Computed properties of Mg3Cu3Bi4 (P-43m)

Mg3Cu3Bi4 was built from Mg3Cu3As4 (P-43m; itself a randomly generated crystal) by replacing As by Bi.

We optimised the atoms and lattice with plane-wave PBE in VASP, keeping the symmetry. For comparison we relaxed it with the machine-learned potential PET-OMAD-S.

Computing times, on virtual CPUs of a shared server
Method | k-points | One run
PBE (VASP) | 6×6×6 | 3.8 min on 1 CPU
PET-OMAD-S | n/a | under 1 s on 1 CPU
One run is the wall time to compute the 10-atom cell from scratch, at fixed geometry with those k-points, plus any analysis of its bands, orbitals and charges, which differs between methods.

A machine-learned potential finds that this structure, once disturbed, distorts and gains at least 124 meV per atom. The density of states is a broadened average over interpolated bands, and can be 20% or more from the value at the Fermi level itself.

Property | Method and value
Formation energy (eV/atom) | PBE gives 0.128, PET-OMAD-S gives 0.143
Volume per atom (Å³) | PBE gives 27.48, PET-OMAD-S gives 26.25
Bulk modulus (GPa) | PET-OMAD-S gives 46
Density of states at E_F (states/eV per atom) | PBE gives 0.44

It has no band gap in PBE, and the states at the Fermi level are mainly Bi p.

At 0 K, PET-OMAD-S finds it unstable, with imaginary vibration at the zone centre (down to 43i cm⁻¹). In PBE it is unstable against its elements.

The crystal is cubic, P-43m (No. 215), with a = 6.502 Å. Its sites are Mg 3d (0, 0, 1/2); Cu 3c (0, 1/2, 1/2); Bi 4e (0.289, 0.289, 0.289).